Relaxed structures from a DFT study of the aqueous oxidation of the Si-Si bond of Si(SiH3)2(OH)-SiH3 (a cluster model of silicon) by H2O2; 1 further explicit water

They can include metastable forms and fragments. Learned potentials proposed many of the starting structures.

The reactants' complex (14 H, 4 O and 4 Si atoms, singlet), relaxed in B3LYP-D4 in a continuum of water:
22
pbc="F F F"
O -0.87 0.844 0.229
Si -0.453 -0.767 -0.006
Si -1.537 -1.974 1.69
Si -1.173 -1.509 -2.122
Si 1.878 -1.061 0.158
O 1.562 2.433 1.469
O 0.281 2.457 2.134
O 0.554 2.751 -1.097
H -0.459 1.505 -0.383
H -3.014 -1.83 1.587
H -1.108 -1.494 3.031
H -1.189 -3.414 1.564
H -2.646 -1.352 -2.268
H -0.829 -2.946 -2.291
H -0.511 -0.734 -3.206
H 2.366 -0.829 1.543
H 2.588 -0.127 -0.757
H 2.223 -2.454 -0.234
H 1.333 2.691 0.542
H -0.229 1.764 1.643
H 0.123 3.571 -1.386
H 1.112 2.476 -1.843

The products' complex (14 H, 4 O and 4 Si atoms, singlet), relaxed in B3LYP-D4 in a continuum of water:
22
pbc="F F F"
O -1.074 0.841 -1.369
Si 0.264 0.684 -0.422
Si 1.227 2.828 -0.281
Si 1.712 -0.971 -1.263
Si -0.18 0.628 2.685
O -0.189 0.152 1.097
O -1.668 -2.316 0.67
O -2.312 -1.489 -1.875
H -1.551 0.006 -1.632
H 1.739 3.22 -1.621
H 2.365 2.825 0.676
H 0.231 3.839 0.163
H 2.158 -0.63 -2.64
H 1.032 -2.294 -1.3
H 2.916 -1.086 -0.396
H 0.129 2.076 2.757
H -1.518 0.358 3.258
H 0.848 -0.144 3.42
H -1.135 -1.533 0.91
H -1.044 -3.057 0.703
H -1.839 -2.02 -2.534
H -2.111 -1.916 -1.006

An intermediate (14 H, 4 O and 4 Si atoms, singlet), relaxed in B3LYP-D4 in a continuum of water:
22
pbc="F F F"
O -0.03 -1.588 0.048
Si 0.034 0.27 -0.211
Si 1.994 1.321 0.56
Si 0.827 -0.243 -2.466
Si -1.679 1.683 -1.069
O -0.221 -0.185 2.488
O -0.912 0.359 1.302
O -1.058 -2.718 2.072
H 0.583 -2.183 -0.414
H 3.054 0.315 0.854
H 1.812 2.148 1.786
H 2.531 2.209 -0.509
H -0.273 -0.633 -3.403
H 1.476 0.956 -3.075
H 1.831 -1.353 -2.554
H -1.149 2.365 -2.285
H -2.836 0.856 -1.52
H -2.215 2.737 -0.164
H -0.315 0.554 3.115
H -0.972 -1.91 2.622
H -2.012 -2.874 1.98
H -0.471 -2.086 0.844
